Relaxed structures from a DFT study of H on O's site in a stack of amorphous Al2O3 between Mo(110) electrodes

They can include metastable forms and reference structures, such as a clean host or a free molecule. Learned potentials proposed many of the starting structures, and made any amorphous part.

A periodic cell (Al66HMo80O98), relaxed in r2SCAN:
245
Lattice="10.3305 0 0 -0.961 10.8722 0 0.2817 -0.5914 27.2371" pbc="T T T"
Mo 1.252 0.73 0.038
Mo 8.733 4.191 0.038
Mo 3.199 8.209 0.024
Mo 8.312 9.537 0.001
Mo 8.929 1.417 0.073
Mo 3.637 2.81 0.084
Mo 6.098 4.96 0.105
Mo 0.821 6.149 0.062
Mo 8.541 6.857 0.075
Mo 5.458 10.549 0.056
Mo 7.019 8.642 2.148
Mo 7.766 0.494 2.202
Mo 5.097 1.174 2.197
Mo 2.478 1.817 2.173
Mo -0.142 2.503 2.208
Mo 7.515 3.169 2.219
Mo 4.877 3.886 2.186
Mo 2.253 4.527 2.192
Mo -0.36 5.167 2.204
Mo 7.292 5.936 2.22
Mo 4.622 6.591 2.215
Mo 1.986 7.224 2.194
Mo -0.638 7.918 2.207
Mo 4.369 9.325 2.167
Mo 1.76 9.965 2.16
Mo -0.868 10.644 2.214
Mo 3.914 0.133 4.416
Mo 1.288 0.773 4.439
Mo 8.962 1.471 4.441
Mo 6.318 2.17 4.426
Mo 3.675 2.836 4.433
Mo 1.045 3.49 4.412
Mo 8.73 4.195 4.439
Mo 6.085 4.874 4.436
Mo 3.444 5.544 4.43
Mo 0.812 6.227 4.407
Mo 8.482 6.92 4.394
Mo 5.826 7.611 4.428
Mo 3.201 8.286 4.431
Mo 0.57 8.942 4.436
Mo 8.237 9.638 4.435
Mo 5.6 10.325 4.418
Mo 2.254 4.557 6.647
Mo -0.39 5.179 6.624
Mo 7.265 5.892 6.619
Mo 4.664 6.605 6.649
Mo -0.625 7.94 6.631
Mo 7.032 8.649 6.636
Mo 7.771 0.474 6.67
Mo 5.143 1.119 6.651
Mo 2.489 1.824 6.69
Mo -0.143 2.494 6.662
Mo 7.55 3.192 6.684
Mo 4.904 3.852 6.699
Mo 1.99 7.241 6.665
Mo 4.382 9.3 6.651
Mo 1.764 9.951 6.683
Mo -0.883 10.666 6.653
Mo 3.393 5.469 8.746
Mo 8.471 6.877 8.681
Mo 5.762 7.615 8.744
Mo 3.909 0.105 8.839
Mo 9.105 1.521 8.823
Mo 3.727 2.787 8.815
Mo 8.737 4.212 8.838
Mo 0.503 8.991 8.798
Mo 1.356 0.725 8.909
Mo 0.979 3.658 8.889
Mo 0.73 6.27 8.89
Mo 3.17 8.146 8.878
Mo 5.644 10.394 8.911
Mo 6.295 2.201 8.958
Mo 6.083 4.83 8.964
Mo 8.245 9.625 8.97
H 7.751 5.562 9.829
O 2.727 4.043 10.235
O 9.807 3.074 10.273
O 1.359 7.715 10.397
O 4.401 7.734 10.73
O 4.004 -0.205 11.028
O 1.186 1.032 11.036
Al 7.82 0.5 11.053
Al 5.025 1.439 11.149
O 5.63 4.992 11.122
Al 8.314 7.806 11.053
Al 4.449 9.508 11.145
Al 9.479 10.457 11.148
Al 6.921 3.828 11.581
Al 5.382 6.603 11.635
O 3.487 1.985 11.901
O 8.004 2.18 11.87
Al 2.608 3.462 11.89
Al 2.559 0.368 11.977
O 8.501 4.674 12.097
O 6.965 7.288 12.062
Al 0.814 8.024 12.075
Al 9.586 3.208 12.164
O 0.502 9.737 12.16
O 9.075 -0.122 12.313
O 9.535 7.302 12.357
O 0.971 3.659 12.535
O 5.914 0.998 12.734
O 4.046 9.381 12.921
O 6.27 3.488 13.293
Al 8.951 5.858 13.316
O 4.902 6.879 13.338
O 3.27 4.177 13.385
O 1.845 7.588 13.51
Al 7.394 2.088 13.605
O 3.022 0.228 13.738
Al 4.825 0.114 13.797
Al 6.604 7.39 13.822
Al 3.597 7.968 13.823
O 9.039 2.893 13.978
Al 7.917 10.358 14.011
Al 4.791 3.732 14.248
Al 1.589 4.33 14.181
O 0.113 5.568 14.242
O 6.99 8.954 14.279
O 7.627 6.112 14.496
O 7.76 0.719 14.713
O 10.448 -0.297 14.902
Al 1.136 6.797 15.029
Al 1.909 -0.119 15.067
O 4.607 2.257 15.179
O 1.026 3.124 15.277
O 5.187 5.106 15.331
O 2.379 5.594 15.35
O 4.395 10.44 15.342
O 3.813 7.86 15.576
Al 9.568 3.28 15.67
O 1.676 9.345 15.867
Al 3.923 6.124 16.025
Al 6.93 -0.082 16.131
Al 6.831 5.359 16.121
O 7.905 3.842 16.221
O 2.08 1.146 16.269
Al 9.888 -0.026 16.6
Al 3.753 1.642 16.562
O 0.437 7.086 16.648
Al 3.522 9.457 16.625
O 7.467 9.915 16.701
O 9.771 1.747 16.884
O 6.733 6.915 16.985
Al 1.369 2.706 17.076
O 0.208 4.159 17.232
O 6.788 1.257 17.303
Al 0.85 8.667 17.375
O 4.248 0.281 17.539
O 5.202 9.537 17.539
Al 6.995 2.982 17.604
Al 6.724 8.527 17.615
O -0.271 10.02 17.591
O 3.132 2.9 17.702
O 6.022 4.419 17.686
O 4.015 6.183 17.73
Al 0.381 5.737 17.901
O 2.609 8.667 18.08
Al 5.705 0.332 18.636
Al 9.517 1.928 18.678
O 8.27 3.154 18.897
Al 5.283 5.514 18.871
O 1.717 6.195 18.99
Al 3.243 7.186 18.982
O 0.837 2.345 19.091
O 9.495 5.945 19.147
O 9.368 0.271 19.191
O 0.351 8.428 19.182
O 5.519 2.15 19.274
Al 3.938 2.936 19.282
O 7.332 8.562 19.302
Al -0.564 9.944 19.44
Al 2.191 9.65 19.635
Al 8.368 4.753 19.69
O 4.936 7.155 19.742
O 3.948 4.601 19.853
O 3.747 10.297 19.938
O 1.871 -0.068 20.039
O 6.918 0.294 20.051
O 6.692 5.241 20.074
Al 0.802 7.04 20.31
Al 7.385 10.137 20.365
Al 1.55 1.606 20.527
Al 6.431 7.625 20.623
O 2.349 8.163 20.59
O 3.215 2.122 20.711
Al 6.487 1.88 20.891
O 9.024 9.833 21.151
O 9.113 4.59 21.344
Al 3.211 5.03 21.429
Al 4.724 10.085 21.394
O 8.087 2.057 21.498
O 6.269 9.18 21.46
O 5.614 3.299 21.64
O -0.361 7.467 21.624
O 1.902 6.14 21.678
Al 6.159 4.984 21.92
O 0.551 2.04 21.977
O 7.268 6.623 21.952
Al 9.332 2.993 22.121
O 4.594 5.859 22.148
Al 8.974 6.16 22.148
O 5.393 0.854 22.167
Al 4.175 2.428 22.267
Al 2.63 7.724 22.366
O 3.893 8.967 22.506
O 2.92 3.743 22.596
Al -0.472 9.075 22.583
O 1.362 -0.279 23.436
O 1.214 8.31 23.497
O 8.385 8.881 23.65
Al 0.664 1.323 23.671
O 9.251 3.499 23.808
O 6.152 4.728 23.773
O 8.915 6.153 23.894
O 4.368 2.175 24.036
Al 4.772 5.983 23.961
O 5.844 7.415 24.026
O 5.746 10.235 23.995
Al 5.483 0.714 24.079
O 9.279 0.953 24.07
O 3.315 7.143 24.08
Al 7.589 7.328 24.162
Al 4.605 8.781 24.203
Al 2.362 3.941 24.292
Al 7.475 10.284 24.255
O 1.155 5.303 24.463
O 6.71 1.967 24.723
O 1.465 2.486 24.73
Al 1.5 9.82 24.713
O 3.304 10.249 24.705
Al 5.466 3.424 24.865
O 3.894 4.667 24.922
Al 9.731 4.883 24.912
Al 1.662 7.026 24.886
Al 8.453 2.362 24.981
O 7.747 7.435 25.959
O 4.927 8.464 26.033
O 7.508 10.152 26.012
Mo 4.146 -0.36 27.097
Mo 1.273 2.807 27.073
Mo 3.751 4.99 27.137
Mo 6.557 1.703 27.174
Mo 6.092 7.036 27.214
Mo 0.867 8.384 27.157

A periodic cell (Al66HMo80O98), relaxed in r2SCAN:
245
Lattice="10.3305 0 0 -0.961 10.8722 0 0.2817 -0.5914 27.2371" pbc="T T T"
Mo 1.253 0.727 0.036
Mo 8.734 4.19 0.034
Mo 3.197 8.21 0.022
Mo 8.311 9.536 0
Mo 8.933 1.416 0.069
Mo 3.639 2.808 0.08
Mo 6.097 4.959 0.101
Mo 0.82 6.146 0.059
Mo 8.542 6.855 0.071
Mo 5.463 10.549 0.053
Mo 7.022 8.64 2.143
Mo 7.769 0.491 2.201
Mo 5.098 1.172 2.193
Mo 2.48 1.814 2.169
Mo -0.14 2.5 2.204
Mo 7.517 3.166 2.213
Mo 4.879 3.882 2.179
Mo 2.257 4.526 2.187
Mo -0.357 5.166 2.198
Mo 7.294 5.934 2.214
Mo 4.625 6.59 2.211
Mo 1.989 7.222 2.19
Mo -0.636 7.917 2.203
Mo 4.371 9.321 2.163
Mo 1.763 9.962 2.16
Mo -0.865 10.643 2.211
Mo 3.919 0.13 4.411
Mo 1.293 0.77 4.436
Mo 8.963 1.468 4.439
Mo 6.321 2.17 4.423
Mo 3.677 2.833 4.431
Mo 1.049 3.484 4.404
Mo 8.732 4.192 4.428
Mo 6.086 4.873 4.431
Mo 3.448 5.54 4.422
Mo 0.815 6.227 4.401
Mo 8.487 6.917 4.389
Mo 5.829 7.612 4.423
Mo 3.203 8.286 4.426
Mo 0.573 8.941 4.431
Mo 8.242 9.633 4.433
Mo 5.602 10.323 4.415
Mo 2.255 4.556 6.643
Mo -0.382 5.17 6.609
Mo 7.271 5.885 6.613
Mo 4.667 6.608 6.636
Mo -0.617 7.926 6.637
Mo 7.032 8.647 6.63
Mo 7.777 0.469 6.664
Mo 5.149 1.116 6.652
Mo 2.491 1.825 6.685
Mo -0.141 2.492 6.653
Mo 7.552 3.189 6.673
Mo 4.906 3.853 6.69
Mo 1.998 7.238 6.662
Mo 4.385 9.296 6.654
Mo 1.764 9.95 6.681
Mo -0.879 10.66 6.651
Mo 8.506 6.858 8.642
Mo 3.401 5.459 8.739
Mo 3.905 0.105 8.832
Mo 9.125 1.511 8.817
Mo 3.72 2.783 8.814
Mo 8.769 4.243 8.828
Mo 5.797 7.58 8.752
Mo 0.519 8.993 8.797
Mo 1.361 0.727 8.909
Mo 6.282 2.138 8.937
Mo 0.982 3.649 8.886
Mo 6.044 4.91 8.912
Mo 0.72 6.279 8.925
Mo 3.188 8.141 8.865
Mo 5.656 10.379 8.911
Mo 8.25 9.62 8.972
H 7.195 3.603 9.845
O 2.724 4.053 10.24
O 9.801 3.08 10.279
O 1.357 7.713 10.408
O 4.405 7.733 10.728
O 4.002 -0.208 11.034
Al 7.813 0.538 11.038
O 1.183 1.033 11.035
Al 8.319 7.76 11.033
Al 5.01 1.428 11.149
O 5.646 4.965 11.136
Al 4.449 9.504 11.142
Al 9.472 10.459 11.148
Al 5.391 6.592 11.617
Al 6.935 3.892 11.71
O 3.48 1.988 11.903
O 7.963 2.233 11.872
Al 2.608 3.469 11.896
Al 2.553 0.371 11.979
O 8.519 4.707 12.113
O 6.975 7.264 12.061
Al 0.816 8.033 12.083
Al 9.59 3.218 12.166
O 0.494 9.744 12.169
O 9.067 -0.068 12.306
O 9.539 7.314 12.365
O 0.971 3.672 12.54
O 5.904 1.019 12.746
O 4.057 9.381 12.921
Al 8.965 5.887 13.339
O 4.906 6.874 13.326
O 6.279 3.505 13.363
O 3.271 4.176 13.397
O 1.851 7.594 13.512
Al 7.389 2.08 13.622
O 3.023 0.227 13.74
Al 4.824 0.108 13.798
Al 6.603 7.39 13.815
Al 3.606 7.964 13.816
O 9.041 2.886 13.976
Al 7.918 10.366 13.997
Al 1.589 4.337 14.191
Al 4.777 3.738 14.283
O 0.121 5.58 14.255
O 6.997 8.957 14.257
O 7.629 6.121 14.508
O 7.76 0.714 14.72
O 10.446 -0.298 14.897
Al 1.147 6.811 15.038
Al 1.907 -0.121 15.067
O 4.599 2.264 15.204
O 1.025 3.125 15.28
O 5.185 5.12 15.342
O 4.393 10.442 15.345
O 2.382 5.599 15.359
O 3.817 7.863 15.572
Al 9.565 3.276 15.673
O 1.672 9.339 15.866
Al 3.923 6.134 16.035
Al 6.929 -0.087 16.136
Al 6.831 5.36 16.13
O 7.901 3.839 16.221
O 2.072 1.142 16.273
Al 9.883 -0.031 16.595
Al 3.743 1.638 16.575
Al 3.521 9.455 16.627
O 0.436 7.086 16.653
O 7.465 9.906 16.699
O 9.764 1.743 16.882
O 6.73 6.911 17.001
Al 1.364 2.705 17.083
O 0.203 4.157 17.235
O 6.786 1.252 17.306
Al 0.847 8.666 17.378
O 4.243 0.275 17.545
O 5.2 9.535 17.541
Al 6.989 2.979 17.607
Al 6.723 8.525 17.623
O -0.277 10.016 17.591
O 3.125 2.897 17.711
O 6.018 4.417 17.688
O 4.013 6.188 17.738
Al 0.375 5.736 17.904
O 2.608 8.664 18.08
Al 5.703 0.331 18.639
Al 9.511 1.926 18.675
O 8.266 3.15 18.897
Al 5.286 5.517 18.873
O 1.712 6.193 18.993
Al 3.24 7.186 18.991
O 0.833 2.341 19.087
O 9.483 5.946 19.141
O 9.365 0.27 19.192
O 0.352 8.43 19.186
O 5.517 2.15 19.272
Al 3.938 2.94 19.286
O 7.332 8.566 19.307
Al -0.566 9.944 19.44
Al 2.191 9.651 19.633
Al 8.365 4.75 19.688
O 4.938 7.157 19.748
O 3.946 4.605 19.854
O 3.746 10.296 19.94
O 1.871 -0.068 20.036
O 6.916 0.295 20.053
O 6.689 5.232 20.076
Al 0.805 7.043 20.314
Al 7.385 10.14 20.369
Al 1.549 1.606 20.524
Al 6.431 7.631 20.628
O 2.353 8.161 20.588
O 3.213 2.122 20.711
Al 6.483 1.882 20.892
O 9.026 9.836 21.153
O 9.116 4.589 21.34
Al 3.209 5.029 21.431
Al 4.724 10.087 21.396
O 8.084 2.06 21.498
O 6.27 9.185 21.466
O 5.608 3.298 21.64
O -0.362 7.466 21.623
O 1.902 6.142 21.68
Al 6.156 4.983 21.917
O 7.267 6.623 21.948
O 0.55 2.038 21.973
Al 9.332 2.994 22.119
O 4.591 5.86 22.148
Al 8.973 6.159 22.145
O 5.391 0.855 22.168
Al 4.171 2.427 22.269
Al 2.632 7.723 22.368
O 3.894 8.966 22.505
O 2.917 3.742 22.597
Al -0.47 9.074 22.584
O 1.363 -0.28 23.437
O 1.214 8.309 23.494
O 8.386 8.88 23.649
Al 0.664 1.322 23.668
O 9.252 3.498 23.805
O 6.153 4.728 23.77
O 8.914 6.152 23.891
O 4.367 2.175 24.038
Al 4.773 5.983 23.961
O 5.845 7.415 24.024
O 5.745 10.236 23.995
Al 5.482 0.714 24.08
O 9.278 0.952 24.065
O 3.315 7.144 24.081
Al 7.59 7.327 24.161
Al 4.605 8.782 24.203
Al 2.361 3.94 24.294
Al 7.475 10.284 24.252
O 1.155 5.303 24.462
O 6.711 1.967 24.719
O 1.464 2.485 24.727
Al 1.5 9.817 24.716
O 3.303 10.249 24.703
Al 5.467 3.424 24.863
O 3.894 4.668 24.921
Al 9.73 4.882 24.91
Al 1.661 7.025 24.886
Al 8.454 2.36 24.977
O 7.748 7.434 25.958
O 4.928 8.465 26.032
O 7.509 10.152 26.009
Mo 4.149 -0.363 27.096
Mo 1.272 2.807 27.07
Mo 3.753 4.989 27.133
Mo 6.559 1.701 27.172
Mo 6.091 7.035 27.21
Mo 0.868 8.384 27.154

A periodic cell (Al66HMo80O98), relaxed in r2SCAN:
245
Lattice="10.3305 0 0 -0.961 10.8722 0 0.2817 -0.5914 27.2371" pbc="T T T"
Mo 1.241 0.735 0.036
Mo 8.719 4.2 0.036
Mo 3.185 8.217 0.022
Mo 8.297 9.544 0.004
Mo 8.918 1.425 0.074
Mo 3.624 2.818 0.084
Mo 6.084 4.967 0.106
Mo 0.809 6.156 0.062
Mo 8.529 6.862 0.074
Mo 5.448 10.554 0.054
Mo 7.007 8.65 2.148
Mo 7.752 0.5 2.205
Mo 5.081 1.179 2.196
Mo 2.464 1.824 2.172
Mo -0.157 2.51 2.205
Mo 7.5 3.175 2.219
Mo 4.863 3.893 2.184
Mo 2.239 4.535 2.191
Mo -0.374 5.175 2.203
Mo 7.278 5.945 2.218
Mo 4.609 6.599 2.214
Mo 1.972 7.23 2.193
Mo -0.654 7.927 2.208
Mo 4.354 9.332 2.166
Mo 1.744 9.969 2.159
Mo -0.884 10.655 2.217
Mo 3.9 0.144 4.417
Mo 1.27 0.781 4.435
Mo 8.941 1.48 4.449
Mo 6.304 2.181 4.427
Mo 3.658 2.844 4.432
Mo 1.029 3.495 4.409
Mo 8.715 4.203 4.433
Mo 6.07 4.881 4.437
Mo 3.43 5.551 4.426
Mo 0.796 6.238 4.403
Mo 8.468 6.928 4.396
Mo 5.81 7.623 4.426
Mo 3.186 8.296 4.431
Mo 0.554 8.952 4.434
Mo 8.222 9.646 4.439
Mo 5.585 10.334 4.419
Mo 2.234 4.569 6.641
Mo 9.923 5.178 6.623
Mo 7.254 5.901 6.613
Mo 4.652 6.615 6.644
Mo -0.635 7.939 6.639
Mo 7.013 8.664 6.639
Mo 7.747 0.487 6.677
Mo 5.125 1.123 6.65
Mo 2.466 1.837 6.691
Mo 10.162 2.505 6.664
Mo 7.523 3.199 6.697
Mo 4.887 3.86 6.691
Mo 1.978 7.249 6.662
Mo 4.367 9.306 6.659
Mo 1.742 9.962 6.684
Mo 9.432 10.673 6.659
Mo 8.484 6.872 8.643
Mo 3.376 5.48 8.735
Mo 3.878 0.103 8.828
Mo 9.098 1.547 8.827
Mo 3.672 2.788 8.782
Mo 5.779 7.604 8.753
Mo 0.497 8.999 8.798
Mo 1.333 0.744 8.915
Mo 0.97 3.659 8.884
Mo 8.715 4.258 8.857
Mo 6.081 4.899 8.914
Mo 0.71 6.284 8.917
Mo 3.169 8.144 8.866
Mo 5.632 10.406 8.935
Mo 6.288 2.205 8.963
Mo 8.232 9.631 8.976
O 2.731 4.053 10.236
O 9.799 3.1 10.275
O 1.356 7.72 10.405
H 5.893 2.747 10.635
O 4.396 7.691 10.731
Al 7.843 0.495 11.05
Al 8.329 7.75 11.035
O 3.008 10.595 11.037
O 1.168 1.03 11.057
Al 5.008 1.307 11.129
O 5.695 4.985 11.089
Al 4.444 9.457 11.139
Al 9.479 10.439 11.152
Al 6.976 3.872 11.643
Al 5.409 6.584 11.629
O 3.504 1.958 11.848
O 8.004 2.194 11.867
Al 2.628 3.44 11.879
Al 2.545 0.354 11.98
O 8.545 4.688 12.101
O 6.983 7.273 12.07
Al 0.824 8.022 12.085
Al 9.612 3.197 12.164
O 0.493 9.73 12.181
O 9.076 -0.118 12.317
O 9.549 7.298 12.364
O 0.995 3.641 12.535
O 5.908 0.99 12.719
O 4.07 9.359 12.924
O 6.299 3.494 13.317
Al 8.981 5.865 13.333
O 4.92 6.854 13.334
O 3.296 4.143 13.379
O 1.862 7.579 13.511
Al 7.409 2.079 13.606
O 3.034 0.229 13.735
Al 4.837 0.094 13.793
Al 6.618 7.378 13.827
Al 3.616 7.944 13.821
O 9.057 2.881 13.974
Al 7.923 10.347 14.012
Al 1.613 4.312 14.178
O 0.139 5.556 14.245
Al 4.81 3.723 14.261
O 6.997 8.945 14.285
O 7.648 6.105 14.503
O 7.761 0.709 14.708
O 10.457 -0.304 14.901
Al 1.163 6.784 15.032
Al 1.919 -0.126 15.066
O 4.626 2.251 15.19
O 1.041 3.112 15.276
O 5.205 5.1 15.335
O 2.406 5.577 15.341
O 4.402 10.432 15.342
O 3.825 7.847 15.575
Al 9.583 3.271 15.669
O 1.688 9.338 15.866
Al 3.941 6.114 16.03
Al 6.937 -0.089 16.132
Al 6.848 5.352 16.128
O 7.918 3.833 16.218
O 2.092 1.137 16.27
Al 9.898 -0.034 16.599
Al 3.764 1.633 16.566
O 0.458 7.074 16.645
Al 3.531 9.447 16.625
O 7.475 9.911 16.7
O 9.777 1.739 16.879
O 6.741 6.912 16.981
Al 1.382 2.699 17.079
O 0.222 4.151 17.228
O 6.794 1.25 17.302
Al 0.86 8.658 17.373
O 4.256 0.271 17.542
O 5.21 9.53 17.538
Al 7.005 2.975 17.602
Al 6.733 8.522 17.615
O -0.262 10.01 17.589
O 3.143 2.894 17.703
O 6.038 4.417 17.686
O 4.021 6.173 17.735
Al 0.385 5.728 17.903
O 2.618 8.657 18.08
Al 5.714 0.328 18.638
Al 9.526 1.922 18.672
O 8.279 3.144 18.895
Al 5.291 5.504 18.876
O 1.719 6.186 18.995
Al 3.248 7.176 18.986
O 0.847 2.335 19.083
O 9.486 5.937 19.132
O 9.377 0.265 19.187
O 0.356 8.418 19.18
O 5.523 2.147 19.273
Al 3.942 2.93 19.286
O 7.337 8.561 19.302
Al -0.557 9.934 19.438
Al 2.202 9.647 19.632
Al 8.37 4.744 19.688
O 4.944 7.148 19.744
O 3.949 4.596 19.854
O 3.757 10.291 19.938
O 1.878 -0.077 20.037
O 6.926 0.296 20.052
O 6.693 5.218 20.078
Al 0.811 7.039 20.314
Al 7.391 10.137 20.364
Al 1.553 1.598 20.525
Al 6.434 7.629 20.625
O 2.356 8.159 20.588
O 3.216 2.115 20.711
Al 6.486 1.881 20.892
O 9.029 9.831 21.149
O 9.124 4.591 21.34
Al 3.21 5.026 21.43
Al 4.729 10.085 21.398
O 8.085 2.065 21.5
O 6.274 9.182 21.461
O 5.607 3.296 21.642
O -0.359 7.465 21.622
O 1.903 6.14 21.68
Al 6.157 4.98 21.919
O 7.266 6.62 21.944
O 0.551 2.036 21.972
Al 9.335 2.996 22.119
O 4.592 5.857 22.148
Al 8.973 6.16 22.145
O 5.394 0.853 22.167
Al 4.172 2.424 22.269
Al 2.633 7.722 22.369
O 3.895 8.965 22.505
O 2.915 3.739 22.595
Al -0.469 9.073 22.584
O 1.362 -0.278 23.436
O 1.213 8.311 23.496
Al 0.662 1.323 23.669
O 8.385 8.883 23.65
O 9.25 3.501 23.806
O 6.15 4.727 23.773
O 8.91 6.156 23.892
O 4.365 2.172 24.037
Al 4.771 5.982 23.962
O 5.843 7.415 24.024
O 5.744 10.235 23.994
Al 5.481 0.713 24.08
O 9.277 0.954 24.067
O 3.313 7.143 24.081
Al 7.588 7.331 24.164
Al 4.603 8.782 24.204
Al 2.357 3.942 24.291
Al 7.474 10.286 24.254
O 1.151 5.305 24.459
O 6.708 1.966 24.723
O 1.459 2.488 24.728
Al 1.499 9.821 24.715
O 3.302 10.25 24.703
Al 5.462 3.423 24.864
O 3.89 4.667 24.921
Al 9.726 4.886 24.91
Al 1.66 7.026 24.888
Al 8.451 2.364 24.978
O 7.739 7.442 25.96
O 4.921 8.466 26.032
O 7.498 10.16 26.012
Mo 4.136 -0.354 27.098
Mo 1.259 2.816 27.073
Mo 3.737 4.998 27.135
Mo 6.546 1.709 27.174
Mo 6.08 7.043 27.213
Mo 0.853 8.393 27.159
